Relaxed structures from a DFT study of a Si vacancy near the interface of pseudomorphic Si0.5Ge0.5 on Si(001)

They can include metastable forms and reference structures, such as a clean host or a free molecule. Learned potentials proposed many of the starting structures, and made any amorphous part.

A periodic cell (Ge60Si179, charge -3, net moment 1 μB), relaxed in r2SCAN:
239
Lattice="12.174 0 0 0 12.174 0 0 0 33.1968" pbc="T T T"
Ge 7.88 0.591 0.728
Si 11.547 1.813 0.723
Si 6.648 4.254 0.707
Ge 10.307 5.457 0.712
Ge 1.803 6.658 0.741
Si 5.443 7.955 0.716
Si 3.015 3.014 0.764
Ge 9.087 9.132 0.757
Ge 0.58 10.311 0.754
Si 4.235 11.568 0.761
Si 2.378 4.809 2.144
Ge 6.048 6.101 2.087
Si 4.864 9.751 2.122
Ge 12.128 0.021 2.179
Si 3.619 1.202 2.153
Ge 7.213 2.442 2.155
Ge 10.935 3.614 2.16
Ge 9.726 7.272 2.206
Si 1.191 8.477 2.152
Si 8.454 10.95 2.158
Si 1.816 0.614 3.548
Si 0.583 4.252 3.549
Ge 4.201 5.469 3.521
Ge 3.022 9.136 3.527
Si 6.66 10.349 3.527
Si 5.41 1.777 3.567
Ge 9.068 3.02 3.608
Ge 7.842 6.649 3.631
Si 11.599 7.861 3.553
Ge 10.233 11.579 3.603
Si 12.141 6.043 4.93
Si 3.619 7.298 4.923
Si 7.263 8.551 4.917
Ge 10.967 9.695 4.93
Si 2.443 10.995 4.916
Si 6.08 12.148 4.931
Ge 1.152 2.423 4.977
Ge 4.825 3.626 4.974
Ge 9.561 1.207 5.146
Ge 8.358 4.76 5.133
Ge 1.812 6.643 6.332
Ge 5.454 7.905 6.308
Ge 9.106 9.086 6.341
Ge 0.63 10.424 6.345
Si 4.243 11.611 6.267
Si 11.501 1.813 6.414
Si 2.995 3.028 6.363
Ge 10.328 5.432 6.393
Si 7.628 0.715 6.561
Si 6.539 4.005 6.601
Ge 3.965 1.322 7.719
Ge 1.212 8.531 7.742
Ge 4.889 9.81 7.699
Ge 8.566 11.008 7.714
Si 0.091 0.076 7.794
Si 10.821 3.569 7.796
Si 2.429 4.826 7.756
Ge 6.042 6.037 7.752
Si 9.7 7.271 7.772
Si 6.414 2.161 8.329
Si 2.003 0.694 9.091
Ge 8.822 2.915 9.073
Ge 0.559 4.213 9.147
Si 7.903 6.668 9.129
Si 10.428 11.584 9.13
Si 4.23 5.429 9.174
Ge 11.53 7.906 9.175
Ge 3.066 9.176 9.164
Ge 6.74 10.398 9.176
Ge 6.239 0.323 10.304
Si 5.049 3.53 10.29
Ge 9.776 1.219 10.544
Si 1.353 2.433 10.536
Ge 8.54 4.85 10.518
Si 0.057 6.08 10.549
Ge 7.34 8.496 10.548
Si 10.955 9.78 10.531
Si 2.481 11.059 10.489
Ge 3.679 7.281 10.563
Si 3.223 3.075 11.809
Ge 4.368 11.719 11.789
Ge 11.677 1.821 11.925
Ge 6.661 4.246 11.915
Ge 10.397 5.502 11.925
Si 1.853 6.65 11.945
Si 9.16 9.199 11.934
Ge 0.651 10.401 11.889
Si 7.964 0.612 11.964
Si 5.52 7.899 11.95
Ge 4.946 9.809 13.239
Si 3.717 1.295 13.262
Si 7.375 2.439 13.319
Si 2.518 4.833 13.28
Ge 9.729 7.357 13.339
Ge 1.259 8.512 13.3
Si 8.595 10.998 13.331
Ge 11.012 3.661 13.373
Ge 6.089 6.092 13.392
Si 0.031 12.172 13.352
Ge 1.896 0.638 14.675
Ge 5.528 1.851 14.727
Si 9.138 3.074 14.731
Si 0.708 4.281 14.697
Ge 3.127 9.123 14.718
Ge 6.769 10.394 14.733
Si 10.399 11.57 14.723
Si 4.246 5.469 14.762
Si 7.941 6.682 14.762
Ge 11.583 7.971 14.769
Ge 9.759 1.232 16.122
Ge 1.267 2.475 16.142
Si 4.9 3.681 16.14
Si 8.555 4.874 16.128
Ge 0.062 6.077 16.139
Si 3.691 7.284 16.144
Si 6.115 0.022 16.157
Ge 7.346 8.511 16.162
Si 10.98 9.803 16.162
Ge 2.485 10.972 16.151
Si 7.921 0.613 17.532
Si 11.595 1.844 17.533
Si 3.113 3.068 17.539
Si 6.726 4.28 17.503
Si 10.365 5.469 17.516
Si 1.885 6.721 17.541
Si 5.485 7.905 17.535
Si 9.185 9.157 17.542
Si 0.623 10.372 17.535
Si 4.322 11.583 17.543
Si 0.023 0.021 18.898
Si 3.689 1.231 18.901
Si 7.324 2.451 18.882
Si 10.976 3.66 18.897
Si 2.475 4.884 18.9
Si 6.114 6.088 18.895
Si 9.777 7.308 18.882
Si 1.24 8.54 18.893
Si 4.893 9.74 18.895
Si 8.542 10.969 18.902
Si 1.852 0.623 20.259
Si 5.507 1.841 20.265
Si 9.147 3.051 20.258
Si 0.634 4.273 20.254
Si 4.292 5.485 20.27
Si 7.943 6.706 20.25
Si 11.592 7.916 20.259
Si 3.063 9.145 20.262
Si 6.717 10.348 20.263
Si 10.368 11.581 20.262
Si 6.103 0.004 21.623
Si 9.75 1.226 21.629
Si 1.233 2.445 21.623
Si 4.888 3.658 21.636
Si 8.538 4.877 21.622
Si 0.019 6.091 21.627
Si 3.669 7.313 21.626
Si 7.323 8.522 21.627
Si 10.97 9.744 21.62
Si 2.449 10.967 21.627
Si 7.924 0.611 22.993
Si 11.577 1.835 22.989
Si 3.055 3.05 22.992
Si 6.713 4.268 22.994
Si 10.362 5.483 22.989
Si 1.841 6.701 22.992
Si 5.492 7.918 22.992
Si 9.145 9.134 22.991
Si 0.618 10.354 22.988
Si 4.274 11.573 22.99
Si 0.002 0.003 24.354
Si 3.655 1.22 24.356
Si 7.31 2.436 24.357
Si 10.961 3.656 24.357
Si 2.439 4.872 24.358
Si 6.091 6.089 24.359
Si 9.745 7.305 24.357
Si 1.22 8.525 24.354
Si 4.874 9.742 24.354
Si 8.525 10.956 24.357
Si 1.826 0.612 25.72
Si 5.48 1.828 25.72
Si 9.134 3.043 25.723
Si 0.61 4.265 25.724
Si 4.263 5.478 25.723
Si 7.916 6.697 25.724
Si 11.567 7.916 25.723
Si 3.044 9.133 25.718
Si 6.696 10.348 25.721
Si 10.348 11.567 25.722
Si 9.733 1.215 27.09
Si 1.21 2.435 27.087
Si 4.863 3.648 27.088
Si 8.516 4.864 27.088
Si 12.167 6.088 27.09
Si 3.642 7.302 27.083
Si 7.296 8.519 27.088
Si 10.948 9.739 27.089
Si 2.427 10.957 27.083
Si 6.078 12.171 27.085
Si 5.464 7.907 28.448
Si 0.602 10.349 28.45
Si 7.9 0.606 28.45
Si 11.559 1.821 28.454
Si 3.034 3.042 28.453
Si 6.687 4.254 28.453
Si 10.339 5.474 28.453
Si 1.817 6.697 28.455
Si 9.117 9.131 28.454
Si 4.248 11.564 28.45
Si 3.629 1.212 29.82
Si 7.281 2.423 29.822
Si 10.942 3.644 29.818
Si 2.42 4.867 29.819
Si 6.064 6.077 29.813
Si 9.714 7.297 29.815
Si 1.201 8.524 29.818
Si 4.848 9.731 29.809
Si 8.501 10.956 29.82
Si 12.164 12.168 29.823
Si 1.812 0.6 31.2
Si 5.446 1.822 31.189
Si 9.112 3.031 31.178
Si 0.596 4.245 31.183
Si 4.242 5.472 31.19
Si 7.881 6.69 31.18
Si 11.541 7.909 31.171
Si 3.026 9.131 31.187
Si 6.666 10.345 31.176
Si 10.332 11.56 31.181
Si 9.738 1.213 32.547
Si 8.458 4.845 32.53
Si 12.146 6.077 32.517
Si 3.645 7.307 32.546
Si 7.257 8.516 32.538
Si 10.924 9.725 32.537
Si 6.03 12.158 32.544
Si 1.202 2.426 32.57
Si 4.822 3.639 32.565
Si 2.435 10.951 32.569

A periodic cell (Ge60Si179, charge -3, net moment 1 μB), relaxed in r2SCAN:
239
Lattice="12.174 0 0 0 12.174 0 0 0 33.1968" pbc="T T T"
Ge 7.904 0.584 0.721
Si 11.581 1.811 0.702
Si 6.668 4.255 0.699
Ge 10.333 5.468 0.691
Ge 1.83 6.663 0.745
Si 5.461 7.952 0.712
Ge 9.11 9.138 0.741
Ge 0.624 10.297 0.725
Si 3.038 3.015 0.756
Si 4.262 11.562 0.752
Ge 0.017 0.007 2.132
Si 3.647 1.2 2.136
Ge 7.241 2.441 2.138
Ge 10.981 3.627 2.121
Si 2.412 4.809 2.141
Ge 6.07 6.1 2.082
Si 4.885 9.746 2.119
Ge 9.767 7.288 2.185
Si 1.226 8.488 2.158
Si 8.474 10.942 2.155
Si 1.852 0.606 3.533
Si 5.437 1.778 3.549
Si 0.611 4.254 3.536
Ge 4.23 5.466 3.53
Ge 3.053 9.15 3.547
Si 6.674 10.336 3.533
Ge 10.314 11.542 3.534
Ge 9.119 3.031 3.551
Ge 7.88 6.677 3.594
Si 11.632 7.867 3.554
Ge 1.201 2.423 4.948
Si 0.012 6.048 4.925
Si 3.646 7.299 4.932
Si 7.274 8.536 4.932
Ge 10.995 9.694 4.939
Si 2.486 11.02 4.941
Si 6.076 12.142 4.916
Ge 9.713 1.197 5.01
Ge 4.846 3.608 4.973
Ge 8.437 4.796 5.054
Si 7.836 0.619 6.34
Ge 1.844 6.643 6.347
Ge 5.467 7.882 6.342
Ge 9.116 9.082 6.349
Si 4.263 11.675 6.331
Si 11.564 1.809 6.386
Si 3.015 3.005 6.367
Ge 10.367 5.45 6.375
Ge 0.658 10.428 6.355
Si 6.643 4.05 6.485
Ge 4.886 9.823 7.712
Ge 8.555 10.992 7.73
Si 0.075 0.069 7.805
Ge 3.968 1.395 7.839
Si 10.923 3.591 7.754
Si 2.462 4.806 7.754
Ge 6.06 5.978 7.781
Si 9.706 7.267 7.775
Ge 1.222 8.526 7.753
Si 6.958 2.136 7.9
Ge 8.978 2.959 9.037
Si 1.97 0.677 9.101
Si 7.887 6.716 9.134
Si 10.408 11.582 9.132
Ge 0.602 4.211 9.155
Si 4.271 5.248 9.204
Ge 11.528 7.906 9.179
Ge 3.077 9.136 9.183
Ge 6.664 10.582 9.199
Ge 6.109 0.636 10.325
Si 4.859 3.292 10.491
Ge 8.465 4.851 10.502
Ge 3.691 7.181 10.548
Ge 7.288 8.59 10.527
Si 10.934 9.778 10.537
Si 2.472 11.04 10.504
Ge 9.737 1.208 10.555
Si 1.304 2.406 10.567
Si 0.027 6.066 10.552
Ge 4.342 11.745 11.812
Ge 11.623 1.815 11.941
Ge 6.598 4.181 11.913
Ge 10.344 5.483 11.914
Si 1.827 6.64 11.944
Si 5.494 7.9 11.94
Si 9.125 9.21 11.929
Ge 0.629 10.401 11.894
Si 7.902 0.649 11.972
Si 3.064 3.083 11.972
Ge 4.905 9.809 13.24
Si 3.645 1.267 13.331
Ge 9.688 7.352 13.325
Ge 1.235 8.509 13.296
Si 8.552 11.013 13.318
Si 7.36 2.446 13.369
Ge 10.967 3.661 13.387
Si 2.428 4.87 13.364
Ge 6.061 6.078 13.37
Si 12.168 12.165 13.364
Ge 1.836 0.621 14.726
Ge 5.489 1.846 14.745
Si 0.634 4.293 14.75
Ge 3.094 9.119 14.727
Ge 6.734 10.393 14.729
Si 10.355 11.571 14.722
Si 9.113 3.083 14.771
Si 4.222 5.475 14.772
Si 7.906 6.673 14.758
Ge 11.549 7.964 14.757
Ge 9.734 1.229 16.139
Si 6.088 0.016 16.165
Ge 1.224 2.476 16.17
Si 4.87 3.683 16.152
Si 8.526 4.885 16.15
Ge 0.008 6.093 16.171
Si 3.666 7.286 16.154
Ge 7.316 8.508 16.157
Si 10.946 9.798 16.155
Ge 2.447 10.955 16.177
Si 7.894 0.61 17.541
Si 3.083 3.069 17.549
Si 6.697 4.282 17.515
Si 10.325 5.48 17.547
Si 1.856 6.72 17.548
Si 5.461 7.908 17.541
Si 9.156 9.153 17.541
Si 0.584 10.36 17.546
Si 11.561 1.841 17.558
Si 4.294 11.579 17.551
Si 0 0.014 18.91
Si 3.667 1.231 18.905
Si 7.301 2.451 18.888
Si 10.947 3.662 18.912
Si 2.449 4.885 18.908
Si 6.09 6.092 18.902
Si 9.746 7.318 18.902
Si 1.215 8.535 18.905
Si 4.873 9.741 18.904
Si 8.521 10.966 18.905
Si 1.834 0.62 20.264
Si 5.487 1.84 20.269
Si 9.122 3.05 20.269
Si 0.612 4.271 20.262
Si 4.269 5.487 20.276
Si 7.916 6.709 20.264
Si 11.57 7.914 20.271
Si 3.042 9.145 20.267
Si 6.7 10.347 20.269
Si 10.346 11.576 20.27
Si 6.091 0.005 21.627
Si 9.735 1.225 21.634
Si 1.218 2.443 21.627
Si 4.872 3.659 21.638
Si 8.52 4.879 21.629
Si 0.003 6.09 21.635
Si 3.653 7.315 21.631
Si 7.306 8.525 21.636
Si 10.956 9.744 21.629
Si 2.436 10.968 21.633
Si 7.913 0.61 22.997
Si 11.565 1.832 22.991
Si 3.043 3.049 22.994
Si 6.698 4.268 22.998
Si 10.348 5.48 22.994
Si 1.829 6.7 22.995
Si 5.478 7.918 22.997
Si 9.133 9.133 22.997
Si 0.608 10.354 22.993
Si 4.264 11.573 22.993
Si 12.171 0.005 24.357
Si 3.651 1.222 24.356
Si 7.305 2.437 24.358
Si 10.956 3.655 24.359
Si 2.434 4.872 24.358
Si 6.085 6.09 24.361
Si 9.74 7.305 24.359
Si 1.215 8.526 24.356
Si 4.869 9.744 24.357
Si 8.521 10.957 24.36
Si 1.825 0.613 25.719
Si 5.478 1.827 25.72
Si 9.131 3.041 25.723
Si 0.607 4.264 25.723
Si 4.259 5.477 25.723
Si 7.914 6.694 25.724
Si 11.565 7.915 25.724
Si 3.042 9.133 25.718
Si 6.695 10.347 25.722
Si 10.347 11.567 25.724
Si 9.737 1.215 27.09
Si 1.215 2.437 27.085
Si 4.868 3.649 27.086
Si 8.519 4.864 27.087
Si 12.171 6.088 27.088
Si 3.646 7.304 27.08
Si 7.302 8.518 27.085
Si 10.953 9.739 27.088
Si 2.433 10.959 27.08
Si 6.084 12.172 27.083
Si 7.907 0.604 28.448
Si 3.042 3.042 28.449
Si 10.345 5.473 28.45
Si 1.824 6.697 28.45
Si 5.473 7.904 28.441
Si 0.61 10.35 28.445
Si 4.257 11.563 28.445
Si 11.566 1.823 28.451
Si 6.694 4.252 28.451
Si 9.125 9.128 28.451
Si 3.646 1.212 29.812
Si 7.295 2.423 29.819
Si 10.955 3.646 29.816
Si 2.434 4.869 29.812
Si 6.075 6.077 29.808
Si 9.727 7.296 29.811
Si 1.216 8.527 29.81
Si 4.866 9.729 29.799
Si 8.516 10.955 29.816
Si 0.006 12.171 29.816
Si 1.832 0.599 31.189
Si 5.463 1.82 31.185
Si 9.127 3.03 31.175
Si 0.615 4.249 31.175
Si 4.256 5.471 31.185
Si 7.893 6.689 31.172
Si 11.558 7.91 31.162
Si 3.048 9.126 31.173
Si 6.683 10.341 31.17
Si 10.351 11.561 31.172
Si 9.76 1.211 32.54
Si 8.477 4.848 32.522
Si 0.001 6.085 32.509
Si 3.664 7.308 32.541
Si 7.275 8.514 32.533
Si 10.948 9.729 32.524
Si 2.469 10.947 32.548
Si 6.052 12.155 32.536
Si 1.23 2.428 32.554
Si 4.842 3.639 32.557

A periodic cell (Ge60Si179, charge -2), relaxed in r2SCAN:
239
Lattice="12.174 0 0 0 12.174 0 0 0 33.1968" pbc="T T T"
Ge 7.903 0.584 0.721
Si 11.58 1.81 0.702
Si 6.668 4.256 0.699
Ge 10.333 5.468 0.691
Ge 1.829 6.663 0.744
Si 5.461 7.952 0.711
Ge 9.111 9.137 0.741
Ge 0.623 10.297 0.725
Si 3.038 3.015 0.756
Si 4.262 11.562 0.751
Ge 0.016 0.007 2.132
Si 3.647 1.199 2.135
Ge 7.241 2.442 2.138
Ge 10.981 3.626 2.12
Si 2.412 4.81 2.14
Ge 6.07 6.1 2.082
Si 4.884 9.746 2.119
Ge 9.767 7.288 2.185
Si 1.226 8.487 2.158
Si 8.474 10.943 2.155
Si 1.851 0.606 3.533
Si 5.437 1.777 3.548
Si 0.611 4.254 3.536
Ge 4.23 5.466 3.53
Ge 3.052 9.15 3.546
Si 6.673 10.335 3.532
Ge 10.313 11.541 3.534
Ge 9.119 3.031 3.551
Ge 7.88 6.677 3.593
Si 11.631 7.867 3.555
Ge 1.201 2.423 4.947
Si 0.011 6.048 4.925
Si 3.645 7.299 4.932
Si 7.274 8.536 4.932
Ge 10.994 9.694 4.941
Si 2.485 11.02 4.94
Si 6.076 12.142 4.915
Ge 9.713 1.197 5.01
Ge 4.846 3.609 4.972
Ge 8.437 4.795 5.054
Si 7.836 0.618 6.34
Ge 1.844 6.643 6.347
Ge 5.466 7.881 6.341
Si 4.262 11.674 6.33
Si 11.564 1.809 6.386
Si 3.015 3.006 6.367
Ge 10.367 5.449 6.374
Ge 9.114 9.082 6.35
Ge 0.658 10.428 6.355
Si 6.642 4.051 6.484
Ge 4.884 9.822 7.711
Ge 8.553 10.993 7.731
Si 0.076 0.069 7.804
Ge 3.969 1.393 7.838
Si 10.922 3.59 7.754
Si 2.461 4.805 7.754
Ge 6.059 5.977 7.781
Si 9.705 7.266 7.774
Ge 1.221 8.526 7.753
Si 6.957 2.137 7.898
Ge 8.976 2.959 9.038
Si 1.971 0.676 9.101
Si 7.886 6.717 9.133
Si 10.408 11.582 9.131
Ge 0.601 4.211 9.155
Si 4.271 5.246 9.204
Ge 11.528 7.906 9.179
Ge 3.077 9.134 9.182
Ge 6.661 10.584 9.199
Ge 6.107 0.637 10.329
Si 4.862 3.29 10.493
Ge 8.464 4.852 10.502
Ge 3.691 7.18 10.549
Ge 7.287 8.592 10.526
Si 10.934 9.778 10.537
Si 2.472 11.038 10.504
Ge 9.737 1.209 10.555
Si 1.304 2.406 10.567
Si 0.027 6.066 10.551
Ge 4.34 11.743 11.813
Ge 11.623 1.814 11.941
Ge 6.6 4.18 11.914
Ge 10.344 5.483 11.913
Si 1.827 6.639 11.944
Si 5.494 7.9 11.94
Si 9.123 9.21 11.929
Ge 0.628 10.4 11.893
Si 7.902 0.65 11.973
Si 3.064 3.081 11.973
Ge 4.905 9.809 13.24
Si 3.645 1.265 13.332
Ge 9.688 7.352 13.325
Ge 1.234 8.509 13.296
Si 8.552 11.013 13.319
Si 7.361 2.446 13.37
Ge 10.968 3.661 13.386
Si 2.429 4.869 13.364
Ge 6.061 6.078 13.371
Si 12.168 12.165 13.363
Ge 1.835 0.621 14.726
Ge 5.489 1.846 14.746
Si 0.634 4.292 14.749
Ge 3.094 9.119 14.726
Ge 6.733 10.392 14.729
Si 10.355 11.57 14.723
Si 9.114 3.084 14.771
Si 4.223 5.475 14.773
Si 7.906 6.673 14.758
Ge 11.549 7.965 14.757
Ge 9.735 1.229 16.139
Si 6.088 0.016 16.165
Ge 1.224 2.476 16.17
Si 4.871 3.683 16.152
Si 8.526 4.886 16.15
Ge 0.008 6.093 16.17
Si 3.666 7.286 16.155
Ge 7.316 8.509 16.157
Si 10.947 9.798 16.155
Ge 2.447 10.955 16.177
Si 7.894 0.61 17.541
Si 3.083 3.069 17.549
Si 6.697 4.282 17.515
Si 10.326 5.48 17.546
Si 1.856 6.72 17.548
Si 5.462 7.908 17.541
Si 9.156 9.153 17.542
Si 0.585 10.359 17.546
Si 11.561 1.841 17.558
Si 4.294 11.579 17.551
Si 0 0.014 18.911
Si 3.667 1.231 18.906
Si 7.301 2.451 18.889
Si 10.947 3.663 18.912
Si 2.449 4.886 18.909
Si 6.09 6.093 18.903
Si 9.747 7.318 18.902
Si 1.215 8.536 18.905
Si 4.873 9.742 18.905
Si 8.521 10.966 18.905
Si 1.833 0.619 20.264
Si 5.487 1.84 20.27
Si 9.122 3.051 20.269
Si 0.612 4.272 20.262
Si 4.27 5.487 20.276
Si 7.917 6.709 20.263
Si 11.57 7.914 20.271
Si 3.043 9.145 20.267
Si 6.7 10.347 20.27
Si 10.346 11.576 20.27
Si 6.091 0.006 21.627
Si 9.735 1.225 21.634
Si 1.219 2.444 21.627
Si 4.873 3.66 21.638
Si 8.52 4.88 21.629
Si 0.004 6.09 21.635
Si 3.654 7.316 21.631
Si 7.307 8.526 21.637
Si 10.956 9.745 21.629
Si 2.436 10.968 21.633
Si 7.913 0.61 22.997
Si 11.565 1.833 22.991
Si 3.043 3.049 22.994
Si 6.699 4.268 22.998
Si 10.349 5.481 22.994
Si 1.829 6.701 22.996
Si 5.479 7.918 22.997
Si 9.134 9.133 22.997
Si 0.608 10.354 22.993
Si 4.264 11.573 22.993
Si 12.171 0.005 24.357
Si 3.651 1.222 24.357
Si 7.305 2.437 24.359
Si 10.956 3.655 24.359
Si 2.434 4.873 24.359
Si 6.086 6.091 24.362
Si 9.74 7.305 24.36
Si 1.215 8.527 24.357
Si 4.87 9.745 24.357
Si 8.522 10.958 24.36
Si 1.825 0.613 25.719
Si 5.478 1.827 25.72
Si 9.132 3.041 25.723
Si 0.607 4.265 25.723
Si 4.26 5.477 25.723
Si 7.915 6.694 25.723
Si 11.565 7.915 25.723
Si 3.042 9.133 25.717
Si 6.695 10.347 25.722
Si 10.347 11.567 25.723
Si 6.084 -0.001 27.083
Si 9.738 1.216 27.09
Si 1.216 2.437 27.085
Si 4.869 3.649 27.086
Si 8.52 4.864 27.087
Si 12.171 6.089 27.088
Si 3.646 7.304 27.08
Si 7.302 8.519 27.084
Si 10.953 9.74 27.088
Si 2.433 10.959 27.08
Si 7.907 0.604 28.449
Si 3.042 3.042 28.449
Si 1.824 6.697 28.45
Si 5.473 7.904 28.44
Si 0.61 10.35 28.445
Si 4.258 11.563 28.445
Si 11.567 1.823 28.452
Si 6.694 4.252 28.451
Si 10.345 5.473 28.451
Si 9.125 9.129 28.451
Si 3.646 1.213 29.811
Si 7.295 2.423 29.819
Si 10.956 3.646 29.816
Si 2.435 4.869 29.812
Si 6.075 6.078 29.807
Si 9.727 7.297 29.811
Si 1.216 8.527 29.81
Si 4.867 9.729 29.799
Si 8.516 10.956 29.816
Si 0.007 12.17 29.816
Si 1.833 0.599 31.189
Si 5.462 1.82 31.184
Si 9.127 3.029 31.175
Si 0.615 4.249 31.175
Si 4.256 5.472 31.185
Si 7.893 6.689 31.172
Si 11.559 7.91 31.162
Si 3.048 9.126 31.172
Si 6.683 10.341 31.169
Si 10.351 11.561 31.172
Si 9.759 1.211 32.54
Si 8.478 4.849 32.522
Si 0.001 6.086 32.51
Si 3.664 7.308 32.54
Si 7.276 8.514 32.533
Si 10.948 9.729 32.525
Si 2.468 10.947 32.547
Si 6.053 12.155 32.535
Si 1.23 2.428 32.553
Si 4.842 3.64 32.557
